Relaxed structures from a DFT study of a vacancy of S in free-standing monolayer SnS (puckered)

They can include metastable forms and reference structures, such as a clean host or a free molecule. Learned potentials proposed many of the starting structures, and made any amorphous part.

A slab (S49Sn50), relaxed in HSE06:
99
Lattice="19.8228 0 0 0 22.1929 0 0 0 19" pbc="T T F"
Sn 0.001 4.443 7.945
Sn 0 17.698 8.04
Sn 3.966 22.128 7.979
Sn 15.859 22.13 7.984
Sn 3.987 4.443 8.058
Sn 7.934 4.413 8.087
Sn 11.888 4.414 8.087
Sn 15.836 4.444 8.059
Sn 0 8.873 8.091
Sn 3.975 8.868 8.108
Sn 7.938 8.857 8.14
Sn 11.885 8.856 8.14
Sn 15.848 8.867 8.107
Sn 0 13.292 8.114
Sn 3.975 13.297 8.131
Sn 15.847 13.297 8.131
Sn 3.952 17.747 8.124
Sn 15.871 17.747 8.125
Sn 7.929 17.751 8.139
Sn 11.894 17.751 8.139
Sn 7.925 22.16 8.084
Sn 11.899 22.162 8.085
Sn 0.003 0.178 8.19
Sn 7.931 13.31 8.164
Sn 11.892 13.31 8.164
S 1.978 2.687 8.29
S 17.845 2.686 8.29
S 5.938 2.678 8.416
S 13.884 2.68 8.416
S 1.986 7.129 8.443
S 17.836 7.129 8.443
S 1.926 20.487 8.363
S 17.897 20.489 8.37
S 9.911 2.667 8.454
S 5.952 7.116 8.484
S 9.911 7.102 8.505
S 13.872 7.114 8.484
S 1.991 11.558 8.493
S 5.961 11.558 8.523
S 9.912 11.572 8.534
S 13.862 11.556 8.523
S 17.832 11.558 8.492
S 1.992 15.976 8.471
S 5.932 16.023 8.519
S 9.912 16.01 8.536
S 13.892 16.023 8.519
S 17.831 15.974 8.472
S 5.943 20.41 8.456
S 9.912 20.433 8.484
S 13.881 20.412 8.459
S 3.883 0.445 10.495
S 15.937 0.45 10.499
S 0 4.852 10.485
S 0 18.213 10.545
S 7.898 0.47 10.595
S 11.924 0.471 10.596
S 3.945 4.851 10.589
S 7.916 4.861 10.617
S 11.906 4.862 10.616
S 15.879 4.851 10.59
S 0 9.329 10.616
S 3.962 9.32 10.635
S 15.861 9.319 10.634
S 0 13.772 10.633
S 3.907 18.27 10.645
S 15.915 18.268 10.647
Sn 1.698 1.934 10.704
Sn 18.123 1.934 10.702
S 7.932 9.32 10.665
S 11.891 9.318 10.666
S 3.962 13.781 10.652
S 7.921 13.802 10.685
S 11.902 13.801 10.685
S 15.861 13.78 10.652
S 7.914 18.254 10.656
S 11.908 18.254 10.657
Sn 5.865 2.197 10.934
Sn 13.953 2.201 10.935
Sn 1.93 20.019 10.869
Sn 17.893 20.016 10.874
Sn 9.91 2.187 10.977
Sn 1.959 6.582 10.952
Sn 5.92 6.592 10.998
Sn 9.91 6.59 11.017
Sn 13.902 6.592 10.998
Sn 17.864 6.583 10.952
Sn 1.98 11.061 11.012
Sn 5.942 11.054 11.038
Sn 9.912 11.055 11.05
Sn 13.881 11.053 11.038
Sn 17.843 11.061 11.011
Sn 1.973 15.523 10.999
Sn 5.931 15.529 11.038
Sn 13.892 15.528 11.039
Sn 17.85 15.522 11
Sn 5.92 19.996 10.99
Sn 9.911 19.987 11.014
Sn 13.902 19.994 10.992
Sn 9.912 15.537 11.055

A slab (S49Sn50), relaxed in HSE06:
99
Lattice="19.8228 0 0 0 22.1929 0 0 0 19" pbc="T T F"
Sn 0.173 21.845 7.638
Sn 3.949 22.055 7.971
S 1.91 2.95 8.123
Sn 19.718 4.565 8.053
Sn 3.998 17.599 8.145
Sn 19.794 17.565 8.13
Sn 7.94 0.019 8.205
Sn 3.972 4.603 8.161
S 2.057 20.112 8.174
Sn 7.949 4.409 8.262
Sn 3.986 8.906 8.302
Sn 19.782 8.952 8.331
Sn 3.998 13.249 8.278
Sn 19.798 13.27 8.295
Sn 7.923 17.685 8.255
Sn 11.888 17.804 8.343
Sn 15.886 17.782 8.314
Sn 11.924 22.149 8.28
Sn 15.934 0.03 8.399
Sn 11.967 4.381 8.39
Sn 11.903 8.809 8.404
Sn 7.991 8.872 8.353
Sn 15.784 8.914 8.378
Sn 7.963 13.296 8.36
Sn 11.898 13.327 8.393
Sn 15.804 13.313 8.371
S 5.865 2.733 8.469
Sn 15.964 4.347 8.479
S 5.924 20.455 8.514
S 2.001 15.889 8.561
S 13.904 20.403 8.628
S 9.889 20.462 8.631
S 18.005 20.493 8.624
S 9.926 2.665 8.662
S 1.949 7.18 8.667
S 5.988 7.17 8.681
S 17.784 7.24 8.737
S 1.982 11.542 8.687
S 5.978 11.511 8.707
S 17.792 11.563 8.73
S 5.98 15.903 8.676
S 17.783 15.899 8.652
S 9.888 15.99 8.692
S 13.911 16.095 8.743
S 13.967 2.644 8.795
S 9.922 7.063 8.75
S 13.881 7.08 8.78
S 9.956 11.578 8.778
S 13.829 11.561 8.809
S 18.035 2.662 8.899
Sn 1.156 1.319 9.898
S 3.576 0.53 10.425
S 19.816 5.037 10.646
S 0.04 18.081 10.627
S 7.784 0.51 10.707
S 3.955 4.923 10.716
S 3.92 18.222 10.654
Sn 1.934 19.925 10.727
S 11.881 0.407 10.808
S 7.874 4.796 10.801
S 3.958 9.324 10.832
S 3.973 13.746 10.791
S 0.009 13.771 10.809
S 7.847 18.274 10.755
S 11.843 18.251 10.834
S 16.002 18.35 10.833
S 15.842 0.233 10.911
S 11.893 4.837 10.911
S 7.956 9.341 10.879
S 11.88 9.291 10.927
S 15.832 9.363 10.914
S 19.817 9.388 10.856
S 7.938 13.768 10.879
S 15.832 13.803 10.887
S 11.904 13.89 10.905
Sn 5.686 2.231 10.957
S 15.915 4.924 10.963
Sn 5.888 19.994 11.045
Sn 1.995 15.52 11.116
Sn 18.014 19.969 11.117
Sn 9.848 2.143 11.17
Sn 5.952 6.596 11.185
Sn 2.079 6.716 11.172
Sn 17.809 6.753 11.245
Sn 1.995 11.108 11.215
Sn 5.965 11.07 11.228
Sn 5.953 15.479 11.202
Sn 17.849 15.523 11.185
Sn 9.908 15.609 11.224
Sn 9.903 19.978 11.162
Sn 14.01 20.159 11.183
Sn 13.979 2.012 11.294
Sn 9.887 6.533 11.255
Sn 13.868 6.596 11.301
Sn 9.923 11.062 11.292
Sn 13.834 11.066 11.319
Sn 17.822 11.118 11.255
Sn 13.884 15.605 11.261
Sn 18.78 2.728 11.362

A slab (S49Sn50, charge -1, net moment 1 μB), relaxed in r2SCAN+rVV10:
99
Lattice="19.7938 0 0 0 21.7673 0 0 0 19" pbc="T T F"
Sn 19.787 17.374 7.904
Sn 4.048 21.697 7.943
Sn 15.847 21.762 7.922
Sn 11.894 0.003 7.981
Sn 11.851 4.379 8.048
Sn 15.813 4.437 8.016
Sn 0.007 13.041 8.024
Sn 15.828 13.035 8.023
Sn 3.96 13.064 8.042
Sn 11.863 13.06 8.043
Sn 3.969 17.429 7.979
Sn 7.952 17.377 7.962
Sn 11.904 17.367 7.97
Sn 15.856 17.429 8.006
Sn 7.959 21.719 7.979
Sn 0.064 0.06 8.134
Sn 0.069 4.266 8.063
Sn 7.851 4.345 8.11
Sn 0.015 8.689 8.087
Sn 3.936 8.671 8.124
Sn 7.859 8.678 8.112
Sn 11.828 8.723 8.085
Sn 15.828 8.733 8.055
Sn 7.898 13.075 8.054
S 2.027 19.957 8.164
Sn 3.826 4.205 8.257
S 6.041 19.916 8.328
S 17.819 20.03 8.296
S 13.855 2.664 8.413
S 17.783 2.671 8.354
S 9.957 15.61 8.409
S 17.797 15.649 8.392
S 1.981 15.675 8.387
S 5.956 15.667 8.408
S 13.895 15.668 8.433
S 9.942 20.014 8.392
S 13.864 20.03 8.381
S 5.89 2.578 8.524
S 9.879 2.638 8.458
S 9.853 6.964 8.52
S 13.828 7.008 8.485
S 17.807 6.992 8.478
S 1.987 11.328 8.491
S 5.929 11.336 8.508
S 9.881 11.334 8.483
S 13.848 11.301 8.474
S 17.819 11.314 8.47
S 5.897 6.927 8.552
S 1.975 6.961 8.574
S 1.871 2.442 8.695
S 15.858 0.429 10.448
S 19.774 17.865 10.409
S 4.08 0.138 10.473
S 7.954 0.377 10.509
S 11.903 0.444 10.502
S 0.001 13.529 10.537
S 15.843 13.505 10.543
S 7.981 17.792 10.468
S 11.916 17.844 10.487
S 3.935 17.886 10.497
S 15.875 17.898 10.538
S 7.888 4.751 10.64
S 11.867 4.791 10.583
S 15.821 4.803 10.556
S 19.734 4.78 10.589
S 3.951 9.168 10.643
S 7.897 9.168 10.628
S 11.848 9.165 10.608
S 15.827 9.166 10.581
S 19.787 9.172 10.608
S 11.897 13.505 10.563
S 3.951 13.564 10.554
S 7.914 13.553 10.571
S 3.919 4.733 10.749
Sn 1.895 19.729 10.686
Sn 17.896 2.139 10.832
Sn 17.867 19.664 10.795
Sn 1.065 1.185 10.863
Sn 13.902 2.167 10.927
Sn 1.971 15.302 10.927
Sn 5.933 15.325 10.946
Sn 17.818 15.263 10.928
Sn 9.894 19.534 10.922
Sn 13.871 19.612 10.914
Sn 5.875 19.657 10.894
Sn 5.861 1.971 11.013
Sn 9.899 2.134 10.968
Sn 9.864 6.492 11.039
Sn 13.85 6.53 11.005
Sn 17.809 6.525 11.003
Sn 1.97 10.905 11.022
Sn 5.923 10.909 11.035
Sn 9.875 10.911 11.013
Sn 13.842 10.898 11.002
Sn 17.805 10.898 11.004
Sn 13.862 15.241 10.963
Sn 9.895 15.288 10.952
Sn 1.931 6.452 11.096
Sn 5.886 6.465 11.081

A slab (S49Sn50, charge -1, net moment 1 μB), relaxed in r2SCAN+rVV10:
99
Lattice="19.7938 0 0 0 21.7673 0 0 0 19" pbc="T T F"
Sn 19.78 17.37 7.906
Sn 4.045 21.685 7.937
Sn 15.844 21.758 7.92
Sn 11.846 4.377 8.043
Sn 15.81 4.432 8.016
Sn 0.003 13.037 8.03
Sn 15.824 13.028 8.028
Sn 3.955 13.061 8.045
Sn 11.86 13.053 8.045
Sn 3.964 17.422 7.977
Sn 7.951 17.368 7.96
Sn 11.902 17.36 7.971
Sn 15.852 17.422 8.01
Sn 7.957 21.711 7.972
Sn 11.892 21.764 7.976
Sn 0.065 0.057 8.134
Sn 0.065 4.264 8.061
Sn 7.847 4.342 8.102
Sn 0.01 8.688 8.089
Sn 3.931 8.668 8.123
Sn 7.855 8.676 8.111
Sn 11.826 8.719 8.085
Sn 15.825 8.729 8.058
Sn 7.895 13.07 8.055
Sn 3.825 4.203 8.246
S 2.023 19.948 8.162
S 6.04 19.906 8.322
S 17.816 20.03 8.299
S 9.876 2.635 8.45
S 13.85 2.662 8.409
S 17.781 2.665 8.356
S 9.956 15.601 8.41
S 17.792 15.644 8.398
S 1.975 15.671 8.389
S 5.954 15.66 8.408
S 13.893 15.662 8.436
S 9.94 20.008 8.387
S 13.861 20.025 8.379
S 5.887 2.574 8.514
S 5.893 6.924 8.549
S 9.85 6.961 8.519
S 13.826 7.003 8.487
S 17.804 6.988 8.479
S 1.983 11.324 8.495
S 5.924 11.332 8.509
S 9.878 11.327 8.485
S 13.846 11.294 8.479
S 17.815 11.308 8.476
S 1.97 6.958 8.573
S 1.87 2.438 8.685
S 15.854 0.428 10.445
S 19.768 17.863 10.41
S 4.077 0.13 10.466
S 7.95 0.373 10.501
S 11.898 0.439 10.496
S -0.002 13.526 10.542
S 15.84 13.5 10.548
S 7.982 17.785 10.465
S 11.914 17.84 10.487
S 3.934 17.879 10.495
S 15.87 17.896 10.541
S 7.884 4.745 10.633
S 11.862 4.785 10.579
S 15.818 4.797 10.557
S 19.731 4.773 10.588
S 3.948 9.163 10.643
S 7.893 9.164 10.627
S 11.845 9.159 10.609
S 15.825 9.16 10.585
S 19.785 9.167 10.611
S 7.911 13.547 10.572
S 11.895 13.499 10.565
S 3.948 13.562 10.557
S 3.916 4.725 10.741
Sn 1.889 19.727 10.685
Sn 17.895 2.138 10.835
Sn 17.86 19.661 10.798
Sn 1.071 1.179 10.859
Sn 13.897 2.163 10.923
Sn 1.969 15.301 10.929
Sn 5.931 15.321 10.947
Sn 17.815 15.257 10.933
Sn 9.892 19.53 10.918
Sn 13.867 19.611 10.914
Sn 5.873 19.651 10.889
Sn 5.856 1.968 11.003
Sn 9.893 2.131 10.96
Sn 9.858 6.485 11.037
Sn 13.845 6.522 11.006
Sn 17.806 6.519 11.003
Sn 1.968 10.899 11.025
Sn 5.919 10.903 11.036
Sn 9.871 10.905 11.014
Sn 13.837 10.891 11.006
Sn 17.802 10.892 11.009
Sn 13.858 15.235 10.966
Sn 9.891 15.283 10.953
Sn 1.929 6.444 11.094
Sn 5.882 6.457 11.077

A slab (S49Sn50, charge -1, net moment 1 μB), relaxed in HSE06:
99
Lattice="19.8228 0 0 0 22.1929 0 0 0 19" pbc="T T F"
Sn 19.819 17.7 7.93
Sn 15.878 22.162 7.947
Sn 15.829 4.507 8.035
Sn 15.855 13.267 8.049
Sn 7.975 17.695 7.997
Sn 11.928 17.677 7.997
Sn 15.882 17.741 8.032
Sn 3.978 17.761 8.013
Sn 4.061 22.086 7.983
Sn 7.979 22.109 8.009
Sn 11.917 22.168 8.009
Sn 0.07 0.039 8.13
Sn 0.074 4.316 8.089
Sn 7.847 4.4 8.148
Sn 11.859 4.443 8.075
Sn 0.018 8.843 8.113
Sn 7.868 8.823 8.138
Sn 11.842 8.87 8.111
Sn 15.85 8.886 8.081
Sn 0.011 13.279 8.053
Sn 3.969 13.304 8.073
Sn 7.913 13.315 8.086
Sn 11.884 13.294 8.071
S 2.03 20.357 8.147
Sn 3.942 8.819 8.152
S 17.804 2.74 8.324
Sn 3.812 4.241 8.295
S 6.059 20.304 8.307
S 17.848 20.435 8.282
S 9.885 2.699 8.44
S 13.871 2.732 8.389
S 17.85 11.545 8.448
S 9.98 15.917 8.386
S 1.987 16 8.368
S 5.965 15.992 8.392
S 13.922 15.976 8.412
S 17.828 15.967 8.371
S 9.966 20.407 8.377
S 13.889 20.43 8.361
S 5.885 2.625 8.524
S 5.905 7.074 8.539
S 9.865 7.108 8.504
S 17.833 7.146 8.454
S 13.846 7.157 8.464
S 13.872 11.53 8.45
S 1.992 11.562 8.472
S 5.939 11.572 8.491
S 9.895 11.571 8.465
S 1.978 7.109 8.557
S 1.852 2.479 8.719
S 19.802 18.227 10.425
S 4.101 0.101 10.508
S 7.974 0.381 10.532
S 11.926 0.464 10.52
S 15.889 0.453 10.464
S 8.011 18.133 10.494
S 11.946 18.19 10.506
S 3.938 18.256 10.523
S 11.881 4.894 10.601
S 15.842 4.91 10.567
S 19.754 4.887 10.599
S 7.908 9.36 10.642
S 11.866 9.358 10.624
S 15.852 9.357 10.598
S 19.818 9.364 10.624
S 0.005 13.807 10.557
S 3.959 13.843 10.575
S 7.928 13.834 10.594
S 11.922 13.775 10.581
S 15.874 13.775 10.56
S 15.9 18.253 10.552
S 7.896 4.855 10.666
S 3.957 9.361 10.66
Sn 1.903 20.085 10.662
Sn 17.912 2.177 10.791
S 3.924 4.85 10.768
Sn 17.895 20.025 10.772
Sn 1.042 1.168 10.859
Sn 9.915 2.151 10.94
Sn 13.927 2.191 10.893
Sn 13.89 15.511 10.934
Sn 17.848 15.54 10.897
Sn 1.978 15.583 10.898
Sn 5.949 15.603 10.921
Sn 9.919 15.566 10.922
Sn 9.92 19.878 10.898
Sn 5.891 20.022 10.867
Sn 13.899 19.964 10.884
Sn 5.868 1.954 10.999
Sn 9.875 6.596 11.014
Sn 13.867 6.636 10.974
Sn 17.831 6.636 10.969
Sn 1.975 11.099 10.993
Sn 5.932 11.1 11.008
Sn 9.891 11.102 10.984
Sn 13.864 11.093 10.97
Sn 17.833 11.092 10.973
Sn 1.927 6.563 11.07
Sn 5.895 6.576 11.06

A slab (S49Sn50, charge -2), relaxed in r2SCAN+rVV10:
99
Lattice="19.7938 0 0 0 21.7673 0 0 0 19" pbc="T T F"
Sn 7.982 17.329 7.842
Sn 11.865 13.02 7.911
Sn 15.845 13.018 7.931
Sn 7.881 13.067 7.931
Sn 11.92 17.334 7.868
Sn 0.004 17.446 7.902
Sn 3.987 17.442 7.932
Sn 15.861 17.447 7.944
Sn 11.896 0.032 7.973
Sn 15.84 0.029 7.951
Sn 15.846 4.421 8.033
Sn 11.802 8.731 8.004
Sn 15.843 8.718 8.009
Sn 0.014 13.064 7.973
Sn 3.944 13.092 7.979
Sn 4.055 21.661 8.038
Sn 7.962 21.715 7.997
Sn 11.857 4.393 8.072
Sn 3.9 8.639 8.138
Sn 0.026 8.654 8.087
Sn 7.814 8.656 8.081
Sn 0.057 0.005 8.222
Sn 0.07 4.138 8.201
Sn 7.809 4.336 8.176
S 9.998 15.547 8.27
S 6.014 15.62 8.276
S 13.906 15.649 8.324
S 1.971 15.713 8.331
S 17.803 15.681 8.311
S 2.079 19.923 8.288
S 6.098 19.875 8.314
S 9.958 20.03 8.347
S 13.843 20.046 8.327
S 17.776 20.009 8.263
S 13.859 2.68 8.45
Sn 3.734 4.077 8.425
S 13.81 7.04 8.435
S 1.983 11.349 8.448
S 5.893 11.347 8.426
S 9.883 11.305 8.36
S 13.878 11.264 8.361
S 17.841 11.315 8.404
S 17.751 2.65 8.537
S 9.87 2.665 8.487
S 9.819 6.962 8.491
S 17.829 6.977 8.489
S 5.866 2.549 8.646
S 1.964 6.926 8.631
S 5.858 6.901 8.572
S 1.813 2.305 8.964
S 8.066 17.687 10.347
S 7.937 13.519 10.432
S 11.92 13.455 10.423
S 15.849 13.506 10.438
S 4.078 17.725 10.439
S 11.93 17.798 10.379
S 19.751 17.875 10.405
S 7.999 0.353 10.536
S 11.903 0.442 10.501
S 15.811 0.361 10.478
S 15.764 4.903 10.543
S 11.831 9.204 10.513
S 15.836 9.186 10.522
S 3.95 13.621 10.48
S 19.792 13.571 10.474
S 15.851 17.882 10.478
S 11.856 4.843 10.591
S 3.942 9.211 10.635
S 7.873 9.216 10.572
S 19.791 9.209 10.591
S 4.181 21.756 10.568
S 7.879 4.778 10.692
S 19.704 4.772 10.698
Sn 9.887 15.248 10.82
Sn 13.857 15.217 10.85
Sn 17.819 15.306 10.844
Sn 5.919 15.411 10.837
Sn 17.873 19.672 10.759
Sn 1.87 19.883 10.839
S 3.903 4.743 10.877
Sn 13.83 10.926 10.897
Sn 17.8 10.933 10.94
Sn 9.856 10.978 10.9
Sn 1.976 15.369 10.867
Sn 9.926 19.459 10.856
Sn 5.913 19.551 10.879
Sn 13.877 19.598 10.855
Sn 0.712 0.978 11.015
Sn 9.921 2.128 10.984
Sn 13.932 2.136 10.954
Sn 9.858 6.539 11.017
Sn 17.78 6.548 11.02
Sn 13.821 6.621 10.966
Sn 1.963 10.951 10.978
Sn 5.915 10.975 10.96
Sn 5.899 1.875 11.11
Sn 17.787 2.205 11.075
Sn 5.871 6.489 11.106
Sn 1.897 6.457 11.158

A slab (S49Sn50, charge +2), relaxed in HSE06:
99
Lattice="19.8228 0 0 0 22.1929 0 0 0 19" pbc="T T F"
Sn 19.806 22.091 7.749
Sn 19.814 4.463 8.236
Sn 15.81 0.15 8.336
Sn 3.992 0.153 8.337
Sn 3.972 4.403 8.265
Sn 7.962 4.45 8.265
Sn 15.839 4.397 8.271
Sn 11.847 4.451 8.268
Sn 7.885 8.811 8.308
Sn 11.922 8.811 8.309
Sn 3.957 8.858 8.271
Sn 15.85 8.858 8.273
Sn 19.814 8.869 8.273
Sn 19.814 13.242 8.287
Sn 3.964 13.259 8.303
Sn 7.948 13.25 8.331
Sn 11.861 13.251 8.332
Sn 15.841 13.26 8.306
Sn 19.815 17.629 8.303
Sn 3.931 17.711 8.313
Sn 15.876 17.711 8.314
Sn 7.907 17.764 8.331
Sn 11.901 17.764 8.332
Sn 7.931 22.14 8.278
Sn 11.874 22.141 8.28
S 1.877 2.627 8.625
S 17.943 2.615 8.638
S 5.974 2.724 8.677
S 9.904 2.7 8.708
S 13.834 2.725 8.681
S 5.868 7.013 8.681
S 13.943 7.01 8.681
S 1.996 7.124 8.656
S 9.903 7.133 8.688
S 17.81 7.125 8.658
S 9.905 11.446 8.726
S 1.976 11.508 8.689
S 5.97 11.54 8.71
S 13.837 11.541 8.714
S 17.83 11.508 8.691
S 1.97 15.94 8.711
S 17.838 15.941 8.712
S 5.893 16.013 8.725
S 13.914 16.013 8.727
S 9.904 16.058 8.73
S 9.903 20.39 8.699
S 5.876 20.501 8.717
S 13.928 20.501 8.719
S 1.864 20.721 8.748
S 17.933 20.71 8.742
S 7.942 0.441 10.807
S 11.865 0.442 10.809
S 3.828 4.734 10.84
S 15.984 4.733 10.843
S 7.931 4.947 10.808
S 11.874 4.949 10.811
S 19.816 4.993 10.77
S 3.967 9.331 10.806
S 15.839 9.332 10.808
S 19.815 9.276 10.815
S 3.958 13.714 10.837
S 15.849 13.716 10.84
S 19.815 13.712 10.826
S 19.816 18.185 10.821
S 3.86 18.304 10.835
S 15.947 18.303 10.836
S 3.989 0.668 10.865
S 15.817 0.664 10.865
S 7.867 9.226 10.854
S 11.94 9.222 10.856
S 7.936 13.776 10.85
S 11.871 13.779 10.851
S 7.87 18.252 10.859
S 11.936 18.251 10.86
Sn 9.904 2.169 11.229
Sn 6.062 2.262 11.225
Sn 13.748 2.26 11.23
Sn 2.194 2.578 11.153
Sn 17.611 2.575 11.165
Sn 1.955 6.711 11.185
Sn 5.982 6.65 11.197
Sn 9.901 6.682 11.234
Sn 13.821 6.654 11.198
Sn 17.853 6.711 11.187
Sn 9.903 10.948 11.239
Sn 1.974 11.049 11.219
Sn 17.834 11.05 11.221
Sn 5.923 11.06 11.238
Sn 13.883 11.06 11.242
Sn 1.973 15.435 11.244
Sn 17.835 15.435 11.245
Sn 5.937 15.474 11.245
Sn 13.871 15.476 11.247
Sn 1.906 19.944 11.244
Sn 17.901 19.943 11.242
Sn 5.92 20.01 11.24
Sn 9.903 19.956 11.242
Sn 13.886 20.008 11.242
Sn 9.904 15.536 11.251

A slab (S49Sn50, charge +2), relaxed in HSE06:
99
Lattice="19.8228 0 0 0 22.1929 0 0 0 19" pbc="T T F"
Sn 19.728 22.103 7.567
Sn 11.879 0.029 7.801
Sn 3.964 0.053 7.818
Sn 7.906 4.412 7.783
Sn 4.027 4.528 7.771
Sn 11.766 4.519 7.821
Sn 15.727 4.508 7.755
Sn 16.002 8.648 7.819
Sn 0.041 8.757 7.845
Sn 3.926 8.842 7.804
Sn 7.786 8.949 7.826
Sn 11.715 9.036 7.83
Sn 11.993 13.247 7.808
Sn 15.908 13.225 7.811
Sn 19.804 13.237 7.799
Sn 3.878 13.326 7.797
Sn 7.908 13.281 7.817
Sn 3.998 17.648 7.816
Sn 11.938 17.724 7.791
Sn 15.878 17.701 7.817
Sn 19.803 17.678 7.807
Sn 7.969 17.752 7.802
Sn 7.931 22.153 7.775
Sn 15.875 0.083 7.965
S 2.091 2.769 8.135
S 5.958 2.681 8.179
S 9.882 2.7 8.231
S 13.751 2.817 8.222
S 14.253 6.669 8.22
S 2.032 7.058 8.238
S 9.796 7.291 8.204
S 10.1 11.324 8.174
S 1.965 11.543 8.238
S 13.909 11.505 8.207
S 17.866 11.484 8.221
S 5.916 11.65 8.204
S 6.028 15.891 8.193
S 1.98 15.979 8.214
S 9.938 16.021 8.185
S 13.918 15.975 8.221
S 17.834 15.967 8.228
S 9.942 20.428 8.178
S 5.91 20.456 8.184
S 13.955 20.558 8.22
S 17.963 6.963 8.263
S 5.912 7.141 8.283
S 17.833 20.48 8.253
S 1.865 20.574 8.265
Sn 19.5 3.738 8.388
S 19.379 1.434 9.745
S 16.507 4.233 10.207
S 7.943 0.413 10.312
S 3.991 0.516 10.342
S 11.875 0.498 10.339
S 7.911 4.926 10.315
S 15.919 9.264 10.33
S 3.953 9.382 10.326
S 15.871 13.71 10.344
S 3.959 13.806 10.34
S 11.922 13.771 10.328
S 19.817 13.754 10.332
S -0.001 18.161 10.346
S 3.955 18.202 10.334
S 7.924 18.241 10.321
S 11.936 18.23 10.31
S 3.985 4.83 10.352
S 11.764 5.072 10.351
S 12.161 9.01 10.355
S 0.026 9.255 10.378
S 7.848 9.485 10.367
S 8.096 13.605 10.354
S 15.896 18.256 10.363
S 15.722 0.553 10.497
S 0.18 4.897 10.632
Sn 6.007 2.198 10.714
Sn 2.153 2.423 10.676
Sn 9.782 6.755 10.742
Sn 13.7 6.817 10.729
Sn 13.972 10.971 10.728
Sn 9.777 11.206 10.715
Sn 5.981 15.439 10.714
Sn 9.996 15.524 10.708
Sn 13.922 15.469 10.747
Sn 5.962 19.992 10.712
Sn 9.923 19.961 10.711
Sn 9.862 2.184 10.753
Sn 13.727 2.323 10.751
Sn 17.899 6.444 10.794
Sn 5.949 6.602 10.795
Sn 2.096 6.695 10.783
Sn 17.88 11.003 10.751
Sn 1.946 11.051 10.77
Sn 5.832 11.172 10.756
Sn 17.836 15.447 10.763
Sn 1.939 15.508 10.756
Sn 1.975 19.88 10.754
Sn 17.868 19.897 10.763
Sn 13.879 19.976 10.759
Sn 17.516 2.145 11.433

A slab (S49Sn50, charge +1, net moment 1 μB), relaxed in HSE06:
99
Lattice="19.8228 0 0 0 22.1929 0 0 0 19" pbc="T T F"
Sn 0.002 4.507 7.875
Sn 4.017 4.447 7.99
Sn 7.96 4.422 8.05
Sn 11.866 4.418 8.047
Sn 15.806 4.449 7.985
Sn 15.855 22.166 8.041
Sn -0.001 8.9 8.074
Sn 3.987 8.881 8.097
Sn 15.835 8.881 8.094
Sn 0 13.277 8.147
Sn 0.002 17.681 8.131
Sn 7.929 22.125 8.085
Sn 11.891 22.124 8.082
Sn 3.963 22.177 8.057
S 1.972 2.719 8.208
S 17.849 2.722 8.193
Sn 7.92 8.845 8.172
Sn 11.905 8.847 8.17
Sn 3.978 13.284 8.174
Sn 7.946 13.27 8.211
Sn 11.873 13.27 8.21
Sn 15.845 13.283 8.171
Sn 3.953 17.711 8.184
Sn 7.922 17.73 8.186
Sn 11.897 17.727 8.183
Sn 15.867 17.706 8.177
S 5.974 2.698 8.409
S 13.852 2.694 8.401
S 2.003 7.145 8.412
S 17.82 7.145 8.41
S 9.912 2.672 8.468
S 5.916 7.065 8.497
S 9.913 7.127 8.514
S 13.905 7.068 8.496
S 1.989 11.535 8.527
S 17.835 11.535 8.526
S 5.912 20.433 8.527
S 9.91 20.39 8.512
S 13.906 20.43 8.52
S 1.926 20.506 8.505
S 17.89 20.492 8.484
Sn 19.813 0.089 8.613
S 5.968 11.546 8.576
S 9.908 11.485 8.589
S 13.854 11.548 8.573
S 1.985 15.957 8.557
S 5.928 15.989 8.583
S 9.909 16.014 8.606
S 13.891 15.984 8.579
S 17.84 15.958 8.554
S -0.002 4.937 10.425
S 15.899 0.605 10.543
S 7.93 0.456 10.597
S 11.898 0.456 10.593
S 3.931 0.616 10.559
S 3.844 4.736 10.566
S 15.976 4.736 10.559
S 7.928 4.893 10.592
S 11.902 4.886 10.589
S 0 9.283 10.615
S 3.963 9.306 10.635
S 15.86 9.306 10.632
Sn 2.057 2.446 10.73
Sn 17.794 2.409 10.71
S 7.899 9.246 10.715
S 11.922 9.252 10.712
S -0.001 13.731 10.678
S 3.96 13.737 10.704
S 15.862 13.738 10.701
S 7.935 13.762 10.733
S 11.884 13.76 10.733
S -0.001 18.206 10.651
S 3.921 18.242 10.708
S 11.921 18.25 10.703
S 15.899 18.24 10.7
S 7.9 18.252 10.707
Sn 5.99 2.248 10.948
Sn 13.845 2.245 10.939
Sn 1.958 6.646 10.921
Sn 17.858 6.641 10.92
Sn 9.915 2.177 10.993
Sn 5.938 6.567 10.993
Sn 9.918 6.621 11.032
Sn 13.898 6.557 10.992
Sn 1.978 11.035 11.044
Sn 17.844 11.035 11.043
Sn 1.955 19.959 11.019
Sn 17.863 19.961 11.003
Sn 5.931 11.029 11.091
Sn 9.911 10.978 11.102
Sn 13.891 11.03 11.089
Sn 1.973 15.47 11.082
Sn 5.938 15.482 11.104
Sn 9.91 15.504 11.125
Sn 13.883 15.481 11.099
Sn 17.849 15.471 11.08
Sn 5.932 19.985 11.058
Sn 9.912 19.979 11.053
Sn 13.89 19.982 11.052
